Relaxed surfaces of Mn2Al3Si2 (Cm)

Miller indices refer to the conventional cell with roughly a = 8.3 Å, b = 3.0 Å, c = 8.3 Å, beta = 115.2°. A slab's termination, or an adsorbate's site, needn't be the most stable one. Unless it was free, the lattice is the bulk crystal's, which may come from another functional.

A (001) slab (12 Al, 8 Mn and 8 Si atoms), relaxed in RPBE with the first 18 atoms held:
28
Lattice="6.0842 0 0 3.0427 8.3252 0 0 0 21.8295" pbc="T T F"
Al 4.523 2.918 6.291
Al 3.003 7.08 6.291
Al 3.007 0.997 7.092
Al 6.174 1.168 7.147
Al 7.57 5.16 7.092
Al 4.653 5.33 7.147
Mn 3.042 3.55 8.171
Mn 6.084 3.55 8.171
Mn 4.563 7.713 8.171
Mn 7.605 7.713 8.171
Si 1.52 1.847 9.109
Si 4.562 1.847 9.109
Si 3.042 6.01 9.109
Si 6.084 6.01 9.109
Si 1.52 4.15 9.996
Si 4.562 4.15 9.996
Si 3.042 8.312 9.996
Si 6.084 8.312 9.996
Mn 6.074 2.434 10.835
Mn 4.553 6.596 10.835
Mn 3.065 2.409 10.878
Mn 7.628 6.572 10.878
Al 4.485 0.639 11.959
Al 1.539 0.852 11.994
Al 2.964 4.801 11.959
Al 6.103 5.015 11.994
Al 4.635 3.059 12.791
Al 3.114 7.221 12.791

A (001) slab (12 Al, 8 Mn and 8 Si atoms), relaxed in RPBE with the first 14 atoms held:
28
Lattice="6.0842 0 0 3.0427 8.3252 0 0 0 21.8295" pbc="T T F"
Al 4.618 3.078 6.543
Al 3.097 7.241 6.543
Al 1.547 0.856 7.336
Al 6.11 5.019 7.336
Al 4.476 0.662 7.379
Al 2.955 4.824 7.379
Mn 3.041 2.439 8.473
Mn 6.083 2.439 8.473
Mn 4.563 6.601 8.473
Mn 7.605 6.601 8.473
Si 1.52 4.15 9.333
Si 4.562 4.15 9.333
Si 3.042 8.312 9.333
Si 6.084 8.312 9.333
Si 4.545 1.837 10.293
Si 1.549 1.871 10.268
Si 3.024 5.999 10.293
Si 6.113 6.034 10.268
Mn 3.05 3.584 11.103
Mn 6.065 3.589 11.145
Mn 7.613 7.747 11.103
Mn 4.544 7.752 11.145
Al 6.184 1.201 12.214
Al 4.664 5.364 12.214
Al 3.014 0.965 12.288
Al 7.578 5.128 12.288
Al 4.49 2.933 13.026
Al 2.969 7.095 13.026

A (001) slab with H added as an adsorbate (12 Al, 1 H, 8 Mn and 8 Si atoms), relaxed in RPBE with the first 18 atoms held:
29
Lattice="6.0842 0 0 -3.0415 8.3252 0 0 0 21.8295" pbc="T T F"
Al 4.523 2.918 6.291
Al 3.003 7.08 6.291
Al 3.007 0.997 7.092
Al 0.09 1.168 7.147
Al 1.486 5.16 7.092
Al -1.431 5.33 7.147
Mn -0.001 3.55 8.171
Mn 3.042 3.55 8.171
Mn -1.521 7.713 8.171
Mn 1.521 7.713 8.171
Si 1.52 1.847 9.109
Si 4.562 1.847 9.109
Si 0 6.01 9.109
Si 3.042 6.01 9.109
Si 1.52 4.15 9.996
Si 4.562 4.15 9.996
Si 0 8.312 9.996
Si 3.042 8.312 9.996
Mn -0.032 2.453 10.838
Mn -1.522 6.581 10.836
Mn 3.081 2.422 10.876
Mn 1.542 6.555 10.877
Al 4.468 0.635 11.94
Al 1.52 0.921 12.026
Al 3.014 4.747 11.962
Al -0.001 4.916 11.972
Al 3.113 7.215 12.738
Al 4.655 2.938 13.048
H 4.631 2.601 14.623

A (001) slab with H added as an adsorbate (12 Al, 1 H, 8 Mn and 8 Si atoms), relaxed in RPBE with the first 14 atoms held:
29
Lattice="6.0842 0 0 -3.0415 8.3252 0 0 0 21.8295" pbc="T T F"
Al 4.618 3.078 6.543
Al 3.097 7.241 6.543
Al 1.547 0.856 7.336
Al 0.026 5.019 7.336
Al 4.476 0.662 7.379
Al 2.955 4.824 7.379
Mn -0.001 2.439 8.473
Mn 3.041 2.439 8.473
Mn -1.522 6.601 8.473
Mn 1.52 6.601 8.473
Si 1.52 4.15 9.333
Si 4.562 4.15 9.333
Si 0 8.312 9.333
Si 3.042 8.312 9.333
Si 4.537 1.835 10.299
Si 1.564 1.868 10.276
Si 0.014 6.032 10.28
Si 3.033 5.995 10.263
Mn -0.018 3.606 11.141
Mn 3.042 3.597 11.099
Mn -1.557 7.733 11.143
Mn 1.557 7.714 11.106
Al 0.115 1.206 12.188
Al 1.519 5.241 12.246
Al -1.491 5.408 12.218
Al 3.041 0.885 12.332
Al 4.49 2.936 12.992
Al 2.956 7.227 13.299
H 2.978 7.544 14.879

A (001) slab with H added as an adsorbate (12 Al, 1 H, 8 Mn and 8 Si atoms), relaxed in RPBE with the first 14 atoms held:
29
Lattice="6.0842 0 0 -3.0415 8.3252 0 0 0 21.8295" pbc="T T F"
Al 4.618 3.078 6.543
Al 3.097 7.241 6.543
Al 1.547 0.856 7.336
Al 0.026 5.019 7.336
Al 4.476 0.662 7.379
Al 2.955 4.824 7.379
Mn -0.001 2.439 8.473
Mn 3.041 2.439 8.473
Mn -1.522 6.601 8.473
Mn 1.52 6.601 8.473
Si 1.52 4.15 9.333
Si 4.562 4.15 9.333
Si 0 8.312 9.333
Si 3.042 8.312 9.333
Si 1.549 1.833 10.237
Si 4.539 1.842 10.293
Si 0.011 6.041 10.258
Si 3.033 6.005 10.285
Mn 3.024 3.585 11.13
Mn 1.539 7.74 11.098
Mn -1.544 7.767 11.143
Mn 0.012 3.595 11.194
H 1.519 3.423 12.134
Al 0.064 1.197 12.21
Al -1.447 5.363 12.233
Al 3.04 0.945 12.302
Al 1.466 5.298 12.257
Al 4.476 2.928 13.093
Al 3.011 7.129 13.096

A (001) slab with H added as an adsorbate (12 Al, 1 H, 8 Mn and 8 Si atoms), relaxed in RPBE with the first 14 atoms held:
29
Lattice="6.0842 0 0 -3.0415 8.3252 0 0 0 21.8295" pbc="T T F"
Al 4.618 3.078 6.543
Al 3.097 7.241 6.543
Al 1.547 0.856 7.336
Al 0.026 5.019 7.336
Al 4.476 0.662 7.379
Al 2.955 4.824 7.379
Mn -0.001 2.439 8.473
Mn 3.041 2.439 8.473
Mn -1.522 6.601 8.473
Mn 1.52 6.601 8.473
Si 1.52 4.15 9.333
Si 4.562 4.15 9.333
Si 0 8.312 9.333
Si 3.042 8.312 9.333
Si 1.534 1.868 10.246
Si 4.564 1.832 10.301
Si 0.034 6.025 10.28
Si 3.007 5.997 10.3
Mn -0.013 3.598 11.137
Mn 3.059 3.564 11.092
Mn -1.569 7.747 11.135
Mn 1.51 7.76 11.117
Al 2.989 0.995 12.24
Al -1.442 5.343 12.198
Al 0.166 1.231 12.26
Al 1.53 5.056 12.362
H 1.105 7.795 12.67
Al 4.503 2.9 13.033
Al 2.959 7.082 13.069

A (001) slab with OH added as an adsorbate (12 Al, 1 H, 8 Mn, 1 O and 8 Si atoms), relaxed in RPBE with the first 18 atoms held:
30
Lattice="6.0842 0 0 -3.0415 8.3252 0 0 0 21.8295" pbc="T T F"
Al 4.523 2.918 6.291
Al 3.003 7.08 6.291
Al 3.007 0.997 7.092
Al 0.09 1.168 7.147
Al 1.486 5.16 7.092
Al -1.431 5.33 7.147
Mn -0.001 3.55 8.171
Mn 3.042 3.55 8.171
Mn -1.521 7.713 8.171
Mn 1.521 7.713 8.171
Si 1.52 1.847 9.109
Si 4.562 1.847 9.109
Si 0 6.01 9.109
Si 3.042 6.01 9.109
Si 1.52 4.15 9.996
Si 4.562 4.15 9.996
Si 0 8.312 9.996
Si 3.042 8.312 9.996
Mn -0.029 2.44 10.834
Mn 3.069 2.416 10.849
Mn -1.512 6.576 10.812
Mn 1.542 6.564 10.9
Al 1.513 0.918 11.989
Al 2.972 4.759 11.96
Al -0.01 4.955 12.003
Al 4.427 0.618 12.081
Al 3.196 7.196 12.711
Al 4.592 2.98 12.868
O 4.341 1.483 13.96
H 5.094 1.192 14.507

A (001) slab with OH added as an adsorbate (12 Al, 1 H, 8 Mn, 1 O and 8 Si atoms), relaxed in RPBE with the first 18 atoms held:
30
Lattice="6.0842 0 0 -3.0415 8.3252 0 0 0 21.8295" pbc="T T F"
Al 4.523 2.918 6.291
Al 3.003 7.08 6.291
Al 3.007 0.997 7.092
Al 0.09 1.168 7.147
Al 1.486 5.16 7.092
Al -1.431 5.33 7.147
Mn -0.001 3.55 8.171
Mn 3.042 3.55 8.171
Mn -1.521 7.713 8.171
Mn 1.521 7.713 8.171
Si 1.52 1.847 9.109
Si 4.562 1.847 9.109
Si 0 6.01 9.109
Si 3.042 6.01 9.109
Si 1.52 4.15 9.996
Si 4.562 4.15 9.996
Si 0 8.312 9.996
Si 3.042 8.312 9.996
Mn -1.525 6.572 10.838
Mn 3.079 2.428 10.9
Mn -0.029 2.464 10.855
Mn 1.544 6.566 10.869
Al 4.474 0.627 11.929
Al 2.999 4.774 11.939
Al 1.519 0.913 12.032
Al 0.022 4.943 11.953
Al 3.125 7.226 12.753
Al 4.666 2.963 12.998
O 4.747 2.783 14.735
H 3.939 2.712 15.261

A (001) slab with OH added as an adsorbate (12 Al, 1 H, 8 Mn, 1 O and 8 Si atoms), relaxed in RPBE with the first 14 atoms held:
30
Lattice="6.0842 0 0 -3.0415 8.3252 0 0 0 21.8295" pbc="T T F"
Al 4.618 3.078 6.543
Al 3.097 7.241 6.543
Al 1.547 0.856 7.336
Al 0.026 5.019 7.336
Al 4.476 0.662 7.379
Al 2.955 4.824 7.379
Mn -0.001 2.439 8.473
Mn 3.041 2.439 8.473
Mn -1.522 6.601 8.473
Mn 1.52 6.601 8.473
Si 1.52 4.15 9.333
Si 4.562 4.15 9.333
Si 0 8.312 9.333
Si 3.042 8.312 9.333
Si 4.556 1.83 10.323
Si 1.54 1.859 10.299
Si 0.03 6.034 10.277
Si 3.031 5.997 10.281
Mn 3.033 3.597 11.079
Mn -1.546 7.745 11.119
Mn 1.554 7.731 11.103
Mn -0.016 3.595 11.172
Al -1.44 5.4 12.215
Al 3.05 0.888 12.294
Al 1.529 5.196 12.29
Al 0.147 1.218 12.362
Al 4.404 2.961 12.97
Al 3.014 7.175 13.13
O 0.229 0.344 14.23
H 5.559 0.631 14.777
